Relaxed surfaces of Lu6Ge4O17 (P2/c)

Miller indices refer to the conventional cell with roughly a = 10.9 Å, b = 6.9 Å, c = 10.5 Å, beta = 111.7°. A slab's termination, or an adsorbate's site, needn't be the most stable one. Unless it was free, the lattice is the bulk crystal's, which may come from another functional.

A (10-2) slab with OH added as an adsorbate (16 Ge, 1 H, 24 Lu and 69 O atoms, net moment 1 μB), relaxed in r2SCAN with the first 56 atoms held:
110
Lattice="6.8668 0 0 0 20.409 0 0 0 26.0368" pbc="T T F"
O 0.714 7.169 6.469
O 6.153 17.373 6.469
O 2.64 1.103 7.084
O 4.76 6.405 7.083
O 4.227 11.307 7.084
O 2.106 16.609 7.083
Lu 2.64 6.628 7.178
Lu 4.227 16.832 7.178
O 5.632 0.937 7.318
O 1.235 11.141 7.318
Ge 6.302 7.075 7.617
Ge 0.565 17.28 7.617
Lu 0.758 0.472 7.749
Lu 6.108 10.676 7.749
O 2.673 4.786 8.01
O 4.194 14.991 8.01
Ge 4.069 1.059 8.062
Ge 2.798 11.263 8.062
O 6 8.651 8.399
O 0.866 18.855 8.399
Lu 4.817 4.494 8.662
Lu 2.05 14.698 8.662
O 6.562 5.909 8.91
O 0.305 16.114 8.91
O 2.132 7.181 9.147
O 3.15 9.813 9.076
O 4.735 17.385 9.147
O 3.717 20.017 9.076
O 4.145 2.426 9.181
O 2.722 12.631 9.181
O 6.829 3.479 9.517
O 0.038 13.683 9.517
O 0.954 0.797 9.817
Lu 1.547 5.047 9.812
O 5.912 11.002 9.817
Lu 5.32 15.251 9.812
Ge 2.425 8.606 10.105
Ge 4.441 18.81 10.105
O 3.883 4.84 10.477
O 2.984 15.044 10.477
Lu 5.727 8.881 10.624
Lu 1.14 19.086 10.624
Ge 0.398 2.232 10.656
Ge 6.469 12.437 10.656
O 1.025 9.078 11.012
O 5.842 19.283 11.012
O 3.727 8.159 11.181
O 3.14 18.364 11.181
Lu 3.94 2.727 11.359
Lu 2.926 12.932 11.359
O 1.727 3.028 11.521
O 5.14 13.233 11.521
O 5.969 6.991 11.773
O 0.898 17.195 11.773
O 1.727 5.878 12.016
O 5.14 16.083 12.016
O 5.967 1.913 11.757
O 0.904 12.151 11.755
Lu 3.947 6.186 12.179
Lu 2.928 16.399 12.169
O 3.124 10.912 12.278
O 3.735 0.735 12.359
O 5.833 10.081 12.485
O 1.036 20.235 12.528
Lu 5.741 0.051 12.92
Ge 0.412 6.709 12.916
Lu 1.118 10.228 12.876
Ge 6.45 16.909 12.875
O 3.894 4.069 13.051
O 2.942 14.269 13.094
Ge 2.435 0.303 13.441
Ge 4.411 10.494 13.382
Lu 1.572 3.873 13.711
Lu 5.23 14.052 13.683
O 5.894 18.338 13.709
O 1.038 8.131 13.751
O 0.004 5.399 13.996
O 6.795 15.68 14.071
O 4.371 6.49 14.322
O 2.694 16.667 14.341
O 2.167 1.727 14.4
O 3.794 9.255 14.442
O 4.544 11.946 14.354
O 0.143 13.224 14.506
O 3.136 19.487 14.471
O 6.586 2.965 14.6
Lu 4.874 4.411 14.849
Lu 1.829 14.651 14.842
O 0.846 10.608 15.004
O 6.007 0.248 15.15
O 2.715 4.142 15.505
Ge 4.376 7.848 15.455
O 4.022 14.184 15.543
Ge 2.779 18.034 15.465
Ge 0.399 12.1 15.848
Lu 6.093 18.634 15.786
Ge 6.33 1.83 15.921
Lu 1.172 8.664 15.881
O 5.958 8.128 16.119
O 1.213 18.127 16.207
Lu 2.671 2.319 16.36
O 2.965 7.642 16.441
Lu 3.877 11.983 16.39
O 1.883 12.953 16.354
O 4.219 17.944 16.426
O 4.793 2.503 16.459
O 5.936 11.94 16.929
O 0.748 1.741 17.061
O 2.698 10.288 17.062
H 3.169 9.552 17.473

A (10-2) slab with OH added as an adsorbate (16 Ge, 1 H, 24 Lu and 69 O atoms, net moment 1 μB), relaxed in r2SCAN with the first 56 atoms held:
110
Lattice="6.8668 0 0 0 20.409 0 0 0 26.0368" pbc="T T F"
O 0.714 7.169 6.469
O 6.153 17.373 6.469
O 2.64 1.103 7.084
O 4.76 6.405 7.083
O 4.227 11.307 7.084
O 2.106 16.609 7.083
Lu 2.64 6.628 7.178
Lu 4.227 16.832 7.178
O 5.632 0.937 7.318
O 1.235 11.141 7.318
Ge 6.302 7.075 7.617
Ge 0.565 17.28 7.617
Lu 0.758 0.472 7.749
Lu 6.108 10.676 7.749
O 2.673 4.786 8.01
O 4.194 14.991 8.01
Ge 4.069 1.059 8.062
Ge 2.798 11.263 8.062
O 6 8.651 8.399
O 0.866 18.855 8.399
Lu 4.817 4.494 8.662
Lu 2.05 14.698 8.662
O 6.562 5.909 8.91
O 0.305 16.114 8.91
O 2.132 7.181 9.147
O 3.15 9.813 9.076
O 4.735 17.385 9.147
O 3.717 20.017 9.076
O 4.145 2.426 9.181
O 2.722 12.631 9.181
O 6.829 3.479 9.517
O 0.038 13.683 9.517
O 0.954 0.797 9.817
Lu 1.547 5.047 9.812
O 5.912 11.002 9.817
Lu 5.32 15.251 9.812
Ge 2.425 8.606 10.105
Ge 4.441 18.81 10.105
O 3.883 4.84 10.477
O 2.984 15.044 10.477
Lu 5.727 8.881 10.624
Lu 1.14 19.086 10.624
Ge 0.398 2.232 10.656
Ge 6.469 12.437 10.656
O 1.025 9.078 11.012
O 5.842 19.283 11.012
O 3.727 8.159 11.181
O 3.14 18.364 11.181
Lu 3.94 2.727 11.359
Lu 2.926 12.932 11.359
O 1.727 3.028 11.521
O 5.14 13.233 11.521
O 5.969 6.991 11.773
O 0.898 17.195 11.773
O 1.727 5.878 12.016
O 5.14 16.083 12.016
O 5.991 1.972 11.813
O 0.897 12.105 11.762
Lu 3.95 6.178 12.182
Lu 2.921 16.388 12.178
O 3.717 0.764 12.343
O 3.137 10.941 12.353
O 5.84 10.022 12.53
O 1.03 20.257 12.495
Lu 5.717 0.004 12.885
Ge 0.381 6.644 12.879
Lu 1.137 10.222 12.912
Ge 6.463 16.909 12.907
O 3.895 4.054 13.081
O 2.977 14.272 13.054
Ge 2.417 0.314 13.422
Ge 4.439 10.507 13.432
Lu 1.57 3.862 13.683
Lu 5.313 14.083 13.714
O 0.928 8.06 13.752
O 5.912 18.339 13.757
O 6.765 5.311 13.909
O 0.038 15.613 13.991
O 2.648 16.704 14.342
O 2.108 1.758 14.364
O 4.177 6.484 14.368
O 4.723 11.932 14.388
O 3.717 9.288 14.455
O 3.141 19.534 14.466
O 0.294 13.198 14.623
Lu 4.814 4.429 14.918
Lu 2.027 14.632 14.86
O 6.049 0.408 14.955
O 6.733 3.072 15.135
O 0.866 10.459 15.131
O 2.653 4.242 15.477
Ge 4.08 7.855 15.484
O 4.178 14.338 15.515
Ge 2.731 18.073 15.464
Lu 0.767 8.452 15.81
Ge 0.556 12.038 15.916
Lu 6.014 18.82 15.904
Ge 6.067 1.65 16.219
O 5.643 7.963 16.233
O 1.167 18.271 16.19
Lu 2.49 2.422 16.31
O 4.579 2.568 16.427
Lu 4.218 12.505 16.352
O 4.161 17.963 16.423
O 2.651 7.807 16.462
O 2.098 12.697 16.459
O 6.142 11.929 17.06
O 0.574 2.183 17.222
O 5.735 0.158 17.372
H 5.951 0.296 18.296

A (10-2) slab (16 Ge, 24 Lu and 68 O atoms), relaxed in r2SCAN with the first 56 atoms held:
108
Lattice="6.8668 0 0 0 20.409 0 0 0 26.0368" pbc="T T F"
O 0.714 7.169 6.469
O 6.153 17.373 6.469
O 2.64 1.103 7.084
O 4.76 6.405 7.083
O 4.227 11.307 7.084
O 2.106 16.609 7.083
Lu 2.64 6.628 7.178
Lu 4.227 16.832 7.178
O 5.632 0.937 7.318
O 1.235 11.141 7.318
Ge 6.302 7.075 7.617
Ge 0.565 17.28 7.617
Lu 0.758 0.472 7.749
Lu 6.108 10.676 7.749
O 2.673 4.786 8.01
O 4.194 14.991 8.01
Ge 4.069 1.059 8.062
Ge 2.798 11.263 8.062
O 6 8.651 8.399
O 0.866 18.855 8.399
Lu 4.817 4.494 8.662
Lu 2.05 14.698 8.662
O 6.562 5.909 8.91
O 0.305 16.114 8.91
O 2.132 7.181 9.147
O 3.15 9.813 9.076
O 4.735 17.385 9.147
O 3.717 20.017 9.076
O 4.145 2.426 9.181
O 2.722 12.631 9.181
O 6.829 3.479 9.517
O 0.038 13.683 9.517
O 0.954 0.797 9.817
Lu 1.547 5.047 9.812
O 5.912 11.002 9.817
Lu 5.32 15.251 9.812
Ge 2.425 8.606 10.105
Ge 4.441 18.81 10.105
O 3.883 4.84 10.477
O 2.984 15.044 10.477
Lu 5.727 8.881 10.624
Lu 1.14 19.086 10.624
Ge 0.398 2.232 10.656
Ge 6.469 12.437 10.656
O 1.025 9.078 11.012
O 5.842 19.283 11.012
O 3.727 8.159 11.181
O 3.14 18.364 11.181
Lu 3.94 2.727 11.359
Lu 2.926 12.932 11.359
O 1.727 3.028 11.521
O 5.14 13.233 11.521
O 5.969 6.991 11.773
O 0.898 17.195 11.773
O 1.727 5.878 12.016
O 5.14 16.083 12.016
O 5.969 1.916 11.764
O 0.898 12.12 11.764
Lu 3.94 6.18 12.177
Lu 2.926 16.384 12.177
O 3.727 0.747 12.356
O 3.141 10.952 12.354
O 5.843 10.033 12.525
O 1.025 20.238 12.525
Lu 5.726 0.025 12.912
Ge 0.398 6.674 12.881
Lu 1.142 10.23 12.912
Ge 6.469 16.878 12.882
O 3.884 4.067 13.059
O 2.983 14.271 13.059
Ge 2.426 0.301 13.431
Ge 4.442 10.506 13.43
Lu 1.548 3.861 13.724
O 0.955 8.11 13.719
Lu 5.319 14.065 13.723
O 5.912 18.314 13.72
O 6.829 5.429 14.021
O 0.037 15.632 14.02
O 2.134 1.727 14.39
O 4.146 6.481 14.356
O 4.732 11.931 14.39
O 2.72 16.685 14.355
O 3.715 9.297 14.456
O 3.15 19.504 14.462
O 6.563 2.997 14.623
O 0.304 13.201 14.622
Lu 4.819 4.414 14.874
Lu 2.048 14.617 14.873
O 6.001 0.256 15.138
O 0.866 10.461 15.136
O 2.673 4.122 15.527
Ge 4.071 7.849 15.473
O 4.193 14.327 15.527
Ge 2.796 18.052 15.474
Lu 0.76 8.435 15.786
Lu 6.107 18.639 15.787
Ge 6.303 1.832 15.918
Ge 0.563 12.036 15.916
O 5.633 7.974 16.217
O 1.234 18.176 16.218
Lu 2.641 2.281 16.358
Lu 4.226 12.486 16.357
O 4.762 2.504 16.453
O 2.643 7.807 16.453
O 2.105 12.707 16.451
O 4.224 18.009 16.453
O 0.714 1.741 17.067
O 6.153 11.945 17.066

A (10-2) slab (16 Ge, 24 Lu and 68 O atoms), relaxed in HSE06+D4 with the first 56 atoms held:
108
Lattice="6.8668 0 0 0 20.409 0 0 0 26.0368" pbc="T T F"
O 0.714 7.169 6.469
O 6.153 17.373 6.469
O 2.64 1.103 7.084
O 4.76 6.405 7.083
O 4.227 11.307 7.084
O 2.106 16.609 7.083
Lu 2.64 6.628 7.178
Lu 4.227 16.832 7.178
O 5.632 0.937 7.318
O 1.235 11.141 7.318
Ge 6.302 7.075 7.617
Ge 0.565 17.28 7.617
Lu 0.758 0.472 7.749
Lu 6.108 10.676 7.749
O 2.673 4.786 8.01
O 4.194 14.991 8.01
Ge 4.069 1.059 8.062
Ge 2.798 11.263 8.062
O 6 8.651 8.399
O 0.866 18.855 8.399
Lu 4.817 4.494 8.662
Lu 2.05 14.698 8.662
O 6.562 5.909 8.91
O 0.305 16.114 8.91
O 2.132 7.181 9.147
O 3.15 9.813 9.076
O 4.735 17.385 9.147
O 3.717 20.017 9.076
O 4.145 2.426 9.181
O 2.722 12.631 9.181
O 6.829 3.479 9.517
O 0.038 13.683 9.517
O 0.954 0.797 9.817
Lu 1.547 5.047 9.812
O 5.912 11.002 9.817
Lu 5.32 15.251 9.812
Ge 2.425 8.606 10.105
Ge 4.441 18.81 10.105
O 3.883 4.84 10.477
O 2.984 15.044 10.477
Lu 5.727 8.881 10.624
Lu 1.14 19.086 10.624
Ge 0.398 2.232 10.656
Ge 6.469 12.437 10.656
O 1.025 9.078 11.012
O 5.842 19.283 11.012
O 3.727 8.159 11.181
O 3.14 18.364 11.181
Lu 3.94 2.727 11.359
Lu 2.926 12.932 11.359
O 1.727 3.028 11.521
O 5.14 13.233 11.521
O 5.969 6.991 11.773
O 0.898 17.195 11.773
O 1.727 5.878 12.016
O 5.14 16.083 12.016
O 5.97 1.916 11.755
O 0.896 12.12 11.755
Lu 3.94 6.178 12.173
Lu 2.927 16.383 12.173
O 3.731 0.748 12.358
O 3.136 10.953 12.358
O 5.837 10.038 12.517
O 1.03 20.242 12.517
Lu 5.733 0.025 12.903
Ge 0.398 6.67 12.874
Lu 1.134 10.23 12.903
Ge 6.469 16.875 12.874
O 3.881 4.069 13.053
O 2.986 14.274 13.053
Ge 2.427 0.301 13.421
Ge 4.439 10.506 13.421
Lu 1.55 3.856 13.72
O 0.945 8.104 13.71
Lu 5.317 14.06 13.72
O 5.922 18.309 13.71
O 6.834 5.424 14.006
O 0.033 15.628 14.006
O 2.138 1.718 14.382
O 4.152 6.477 14.352
O 3.737 9.284 14.437
O 4.729 11.923 14.382
O 2.715 16.682 14.352
O 3.13 19.489 14.437
O 6.558 2.988 14.614
O 0.308 13.193 14.614
Lu 4.82 4.41 14.867
Lu 2.047 14.615 14.867
O 5.998 0.252 15.123
O 0.869 10.457 15.123
O 2.681 4.109 15.521
Ge 4.078 7.847 15.457
O 4.186 14.314 15.521
Ge 2.789 18.052 15.457
Lu 0.761 8.431 15.779
Lu 6.106 18.635 15.779
Ge 6.3 1.823 15.9
Ge 0.567 12.027 15.9
O 5.633 7.97 16.206
O 1.234 18.175 16.206
Lu 2.644 2.269 16.353
O 4.765 2.486 16.443
O 2.651 7.813 16.433
Lu 4.223 12.474 16.353
O 2.102 12.691 16.443
O 4.216 18.017 16.433
O 0.711 1.725 17.044
O 6.156 11.929 17.044

A (10-2) slab with OH added as an adsorbate (16 Ge, 1 H, 24 Lu and 69 O atoms, net moment 1 μB), relaxed in HSE06+D4 with the first 56 atoms held:
110
Lattice="6.8668 0 0 0 20.409 0 0 0 26.0368" pbc="T T F"
O 0.714 7.169 6.469
O 6.153 17.373 6.469
O 2.64 1.103 7.084
O 4.76 6.405 7.083
O 4.227 11.307 7.084
O 2.106 16.609 7.083
Lu 2.64 6.628 7.178
Lu 4.227 16.832 7.178
O 5.632 0.937 7.318
O 1.235 11.141 7.318
Ge 6.302 7.075 7.617
Ge 0.565 17.28 7.617
Lu 0.758 0.472 7.749
Lu 6.108 10.676 7.749
O 2.673 4.786 8.01
O 4.194 14.991 8.01
Ge 4.069 1.059 8.062
Ge 2.798 11.263 8.062
O 6 8.651 8.399
O 0.866 18.855 8.399
Lu 4.817 4.494 8.662
Lu 2.05 14.698 8.662
O 6.562 5.909 8.91
O 0.305 16.114 8.91
O 2.132 7.181 9.147
O 3.15 9.813 9.076
O 4.735 17.385 9.147
O 3.717 20.017 9.076
O 4.145 2.426 9.181
O 2.722 12.631 9.181
O 6.829 3.479 9.517
O 0.038 13.683 9.517
O 0.954 0.797 9.817
Lu 1.547 5.047 9.812
O 5.912 11.002 9.817
Lu 5.32 15.251 9.812
Ge 2.425 8.606 10.105
Ge 4.441 18.81 10.105
O 3.883 4.84 10.477
O 2.984 15.044 10.477
Lu 5.727 8.881 10.624
Lu 1.14 19.086 10.624
Ge 0.398 2.232 10.656
Ge 6.469 12.437 10.656
O 1.025 9.078 11.012
O 5.842 19.283 11.012
O 3.727 8.159 11.181
O 3.14 18.364 11.181
Lu 3.94 2.727 11.359
Lu 2.926 12.932 11.359
O 1.727 3.028 11.521
O 5.14 13.233 11.521
O 5.969 6.991 11.773
O 0.898 17.195 11.773
O 1.727 5.878 12.016
O 5.14 16.083 12.016
O 5.969 1.915 11.75
O 0.903 12.151 11.747
Lu 3.947 6.185 12.172
Lu 2.927 16.395 12.166
O 3.12 10.907 12.279
O 3.738 0.735 12.357
O 5.826 10.094 12.479
O 1.039 20.239 12.519
Lu 5.746 0.049 12.906
Ge 0.413 6.707 12.906
Lu 1.11 10.228 12.867
Ge 6.45 16.907 12.866
O 3.893 4.072 13.043
O 2.947 14.269 13.089
Ge 2.436 0.301 13.428
Ge 4.41 10.508 13.375
Lu 1.576 3.873 13.707
O 1.036 8.126 13.738
Lu 5.232 14.048 13.663
O 5.905 18.333 13.701
O 0.007 5.4 13.984
O 6.793 15.673 14.052
O 4.369 6.495 14.307
O 4.515 11.961 14.342
O 2.69 16.656 14.34
O 2.168 1.717 14.39
O 3.117 19.471 14.442
O 3.835 9.281 14.462
O 0.138 13.206 14.484
O 6.584 2.966 14.593
Lu 4.873 4.415 14.84
Lu 1.811 14.639 14.821
O 0.841 10.589 14.993
O 6.002 0.249 15.131
Ge 4.375 7.843 15.441
Ge 2.774 18.03 15.446
O 2.722 4.129 15.499
O 4.036 14.185 15.567
Ge 0.396 12.084 15.821
Lu 6.093 18.638 15.779
Ge 6.327 1.825 15.899
Lu 1.157 8.645 15.879
O 5.952 8.097 16.115
O 1.214 18.13 16.191
O 1.884 12.925 16.316
Lu 2.674 2.307 16.353
O 4.797 2.49 16.448
O 2.965 7.635 16.418
Lu 3.863 11.922 16.392
O 4.213 17.95 16.403
O 5.934 11.909 16.893
O 0.744 1.722 17.035
O 2.673 10.253 17.084
H 3.137 9.495 17.455

A (10-2) slab with H added as an adsorbate (16 Ge, 1 H, 24 Lu and 68 O atoms), relaxed in RPBE with the first 76 atoms held:
109
Lattice="7.0099 0 0 0 20.815 0 0 0 26.2344" pbc="T T F"
O 0.783 7.486 6.322
O 6.227 17.893 6.322
O 4.795 7.234 6.631
O 2.215 17.641 6.631
Lu 2.744 6.963 7.027
Lu 4.266 17.371 7.027
O 2.662 1.195 7.147
O 4.348 11.602 7.147
O 5.745 1.06 7.331
O 1.265 11.467 7.331
Ge 6.392 7.373 7.379
Ge 0.618 17.78 7.379
Lu 0.746 0.525 7.817
Lu 6.264 10.932 7.817
O 2.922 5.077 7.921
O 4.088 15.484 7.921
Ge 4.149 1.104 8.089
Ge 2.861 11.511 8.089
O 6.584 5.957 8.509
O 6.247 8.873 8.453
O 0.426 16.365 8.509
O 0.763 19.28 8.453
Lu 4.877 4.5 8.751
Lu 2.133 14.907 8.751
O 2.099 7.435 9.039
O 4.911 17.842 9.039
O 3.227 10.043 9.118
O 3.783 20.45 9.118
O 4.237 2.46 9.287
O 2.772 12.868 9.287
Lu 1.558 5.332 9.647
Lu 5.452 15.739 9.647
O 0.067 3.667 9.772
O 6.943 14.074 9.772
O 0.92 0.873 9.914
O 6.089 11.281 9.914
Ge 2.468 8.791 10.122
Ge 4.542 19.199 10.122
O 3.904 4.874 10.545
O 3.106 15.282 10.545
Lu 5.876 9.053 10.682
Lu 1.134 19.46 10.682
Ge 0.419 2.31 10.871
Ge 6.59 12.718 10.871
O 3.832 8.279 11.139
O 1.068 9.254 11.095
O 3.178 18.686 11.139
O 5.942 19.662 11.095
Lu 3.965 2.728 11.518
Lu 3.045 13.135 11.518
O 1.759 6.144 11.806
O 6.058 7.06 11.793
O 5.251 16.551 11.806
O 0.952 17.468 11.793
O 6.058 1.949 11.941
O 1.759 2.865 11.929
O 0.952 12.357 11.941
O 5.251 13.273 11.929
Lu 3.965 6.281 12.216
Lu 3.045 16.689 12.216
O 3.832 0.73 12.595
O 5.942 10.162 12.639
O 3.178 11.138 12.595
O 1.068 20.57 12.639
Ge 0.419 6.699 12.863
Ge 6.59 17.106 12.863
Lu 1.134 10.364 13.053
Lu 5.876 20.771 13.053
O 3.904 4.135 13.189
O 3.106 14.542 13.189
Ge 2.468 0.218 13.613
Ge 4.542 10.625 13.613
O 0.92 8.136 13.821
O 6.089 18.544 13.821
O 0.067 5.342 13.962
O 6.943 15.75 13.962
Lu 1.556 3.676 14.086
Lu 5.427 14.074 14.101
O 2.763 16.965 14.442
O 4.269 6.539 14.46
O 3.78 9.333 14.565
O 3.224 19.788 14.626
O 2.096 1.575 14.693
O 4.925 11.937 14.763
Lu 4.876 4.498 14.984
Lu 2.104 14.933 14.97
O 6.588 3.048 15.224
O 0.379 13.47 15.194
O 6.246 0.135 15.283
O 0.862 10.526 15.27
Ge 4.182 7.912 15.639
Ge 2.857 18.314 15.648
O 2.916 3.931 15.814
O 4.044 14.357 15.798
Lu 0.793 8.472 15.91
Lu 6.261 18.889 15.917
Ge 0.559 12.046 16.349
Ge 6.393 1.634 16.355
O 5.774 8.01 16.401
O 1.262 18.355 16.407
O 2.705 7.811 16.598
O 4.345 18.222 16.587
Lu 2.743 2.043 16.705
Lu 4.155 12.504 16.772
O 4.796 1.784 17.1
O 2.129 12.319 17.157
O 0.782 1.522 17.414
O 5.557 12.362 18.292
H 5.993 12.515 19.138

A (10-2) slab with H added as an adsorbate (16 Ge, 1 H, 24 Lu and 68 O atoms, net moment 1 μB), relaxed in RPBE with the first 76 atoms held:
109
Lattice="7.0099 0 0 0 20.815 0 0 0 26.2344" pbc="T T F"
O 0.783 7.486 6.322
O 6.227 17.893 6.322
O 4.795 7.234 6.631
O 2.215 17.641 6.631
Lu 2.744 6.963 7.027
Lu 4.266 17.371 7.027
O 2.662 1.195 7.147
O 4.348 11.602 7.147
O 5.745 1.06 7.331
O 1.265 11.467 7.331
Ge 6.392 7.373 7.379
Ge 0.618 17.78 7.379
Lu 0.746 0.525 7.817
Lu 6.264 10.932 7.817
O 2.922 5.077 7.921
O 4.088 15.484 7.921
Ge 4.149 1.104 8.089
Ge 2.861 11.511 8.089
O 6.584 5.957 8.509
O 6.247 8.873 8.453
O 0.426 16.365 8.509
O 0.763 19.28 8.453
Lu 4.877 4.5 8.751
Lu 2.133 14.907 8.751
O 2.099 7.435 9.039
O 4.911 17.842 9.039
O 3.227 10.043 9.118
O 3.783 20.45 9.118
O 4.237 2.46 9.287
O 2.772 12.868 9.287
Lu 1.558 5.332 9.647
Lu 5.452 15.739 9.647
O 0.067 3.667 9.772
O 6.943 14.074 9.772
O 0.92 0.873 9.914
O 6.089 11.281 9.914
Ge 2.468 8.791 10.122
Ge 4.542 19.199 10.122
O 3.904 4.874 10.545
O 3.106 15.282 10.545
Lu 5.876 9.053 10.682
Lu 1.134 19.46 10.682
Ge 0.419 2.31 10.871
Ge 6.59 12.718 10.871
O 3.832 8.279 11.139
O 1.068 9.254 11.095
O 3.178 18.686 11.139
O 5.942 19.662 11.095
Lu 3.965 2.728 11.518
Lu 3.045 13.135 11.518
O 1.759 6.144 11.806
O 6.058 7.06 11.793
O 5.251 16.551 11.806
O 0.952 17.468 11.793
O 6.058 1.949 11.941
O 1.759 2.865 11.929
O 0.952 12.357 11.941
O 5.251 13.273 11.929
Lu 3.965 6.281 12.216
Lu 3.045 16.689 12.216
O 3.832 0.73 12.595
O 5.942 10.162 12.639
O 3.178 11.138 12.595
O 1.068 20.57 12.639
Ge 0.419 6.699 12.863
Ge 6.59 17.106 12.863
Lu 1.134 10.364 13.053
Lu 5.876 20.771 13.053
O 3.904 4.135 13.189
O 3.106 14.542 13.189
Ge 2.468 0.218 13.613
Ge 4.542 10.625 13.613
O 0.92 8.136 13.821
O 6.089 18.544 13.821
O 0.067 5.342 13.962
O 6.943 15.75 13.962
Lu 1.556 3.676 14.086
Lu 5.417 14.071 14.107
O 2.76 16.968 14.438
O 4.273 6.539 14.461
O 3.783 9.33 14.562
O 3.225 19.79 14.628
O 2.097 1.575 14.693
O 4.92 11.937 14.769
Lu 4.877 4.497 14.984
Lu 2.085 14.938 14.961
O 6.589 3.048 15.224
O 0.369 13.466 15.205
O 6.246 0.135 15.283
O 0.88 10.525 15.264
Ge 4.187 7.912 15.639
Ge 2.856 18.314 15.647
O 2.916 3.931 15.814
O 4.023 14.36 15.796
Lu 0.8 8.472 15.908
Lu 6.26 18.889 15.918
Ge 0.558 12.035 16.344
Ge 6.393 1.634 16.355
O 5.779 8.015 16.402
O 1.261 18.354 16.406
O 2.71 7.812 16.598
O 4.344 18.219 16.586
Lu 2.743 2.043 16.705
Lu 4.127 12.513 16.777
O 4.796 1.783 17.101
O 2.108 12.319 17.176
O 0.783 1.521 17.414
O 5.526 12.436 18.287
H 5.995 12.602 19.112

A (10-2) slab with H added as an adsorbate (16 Ge, 1 H, 24 Lu and 68 O atoms), relaxed in RPBE with the first 76 atoms held:
109
Lattice="7.0099 0 0 0 20.815 0 0 0 26.2344" pbc="T T F"
O 0.783 7.486 6.322
O 6.227 17.893 6.322
O 4.795 7.234 6.631
O 2.215 17.641 6.631
Lu 2.744 6.963 7.027
Lu 4.266 17.371 7.027
O 2.662 1.195 7.147
O 4.348 11.602 7.147
O 5.745 1.06 7.331
O 1.265 11.467 7.331
Ge 6.392 7.373 7.379
Ge 0.618 17.78 7.379
Lu 0.746 0.525 7.817
Lu 6.264 10.932 7.817
O 2.922 5.077 7.921
O 4.088 15.484 7.921
Ge 4.149 1.104 8.089
Ge 2.861 11.511 8.089
O 6.584 5.957 8.509
O 6.247 8.873 8.453
O 0.426 16.365 8.509
O 0.763 19.28 8.453
Lu 4.877 4.5 8.751
Lu 2.133 14.907 8.751
O 2.099 7.435 9.039
O 4.911 17.842 9.039
O 3.227 10.043 9.118
O 3.783 20.45 9.118
O 4.237 2.46 9.287
O 2.772 12.868 9.287
Lu 1.558 5.332 9.647
Lu 5.452 15.739 9.647
O 0.067 3.667 9.772
O 6.943 14.074 9.772
O 0.92 0.873 9.914
O 6.089 11.281 9.914
Ge 2.468 8.791 10.122
Ge 4.542 19.199 10.122
O 3.904 4.874 10.545
O 3.106 15.282 10.545
Lu 5.876 9.053 10.682
Lu 1.134 19.46 10.682
Ge 0.419 2.31 10.871
Ge 6.59 12.718 10.871
O 3.832 8.279 11.139
O 1.068 9.254 11.095
O 3.178 18.686 11.139
O 5.942 19.662 11.095
Lu 3.965 2.728 11.518
Lu 3.045 13.135 11.518
O 1.759 6.144 11.806
O 6.058 7.06 11.793
O 5.251 16.551 11.806
O 0.952 17.468 11.793
O 6.058 1.949 11.941
O 1.759 2.865 11.929
O 0.952 12.357 11.941
O 5.251 13.273 11.929
Lu 3.965 6.281 12.216
Lu 3.045 16.689 12.216
O 3.832 0.73 12.595
O 5.942 10.162 12.639
O 3.178 11.138 12.595
O 1.068 20.57 12.639
Ge 0.419 6.699 12.863
Ge 6.59 17.106 12.863
Lu 1.134 10.364 13.053
Lu 5.876 20.771 13.053
O 3.904 4.135 13.189
O 3.106 14.542 13.189
Ge 2.468 0.218 13.613
Ge 4.542 10.625 13.613
O 0.92 8.136 13.821
O 6.089 18.544 13.821
O 0.067 5.342 13.962
O 6.943 15.75 13.962
Lu 5.437 14.133 13.914
Lu 1.56 3.675 14.086
O 4.251 6.574 14.451
O 2.703 16.88 14.453
O 3.211 19.742 14.608
O 2.101 1.568 14.703
O 3.832 9.451 14.745
O 4.776 12.092 14.673
O 0.266 13.368 14.86
Lu 1.951 14.829 14.929
Lu 4.883 4.518 14.979
O 6.574 3.051 15.237
O 6.227 0.132 15.288
O 0.844 10.555 15.335
Ge 2.822 18.262 15.622
Ge 4.183 7.905 15.684
O 2.927 3.934 15.812
Lu 0.778 8.455 15.929
O 4.287 14.579 15.903
Lu 6.239 18.891 15.92
Ge 0.583 12.159 16.177
Ge 6.38 1.634 16.366
O 5.785 7.927 16.444
H 4.527 15.402 16.373
O 1.233 18.335 16.403
O 4.338 18.064 16.532
O 2.686 7.805 16.622
O 2.154 12.922 16.636
Lu 2.74 2.053 16.716
Lu 4.287 12.47 16.684
O 4.785 1.749 17.126
O 0.778 1.52 17.416
O 6.271 12.11 17.35
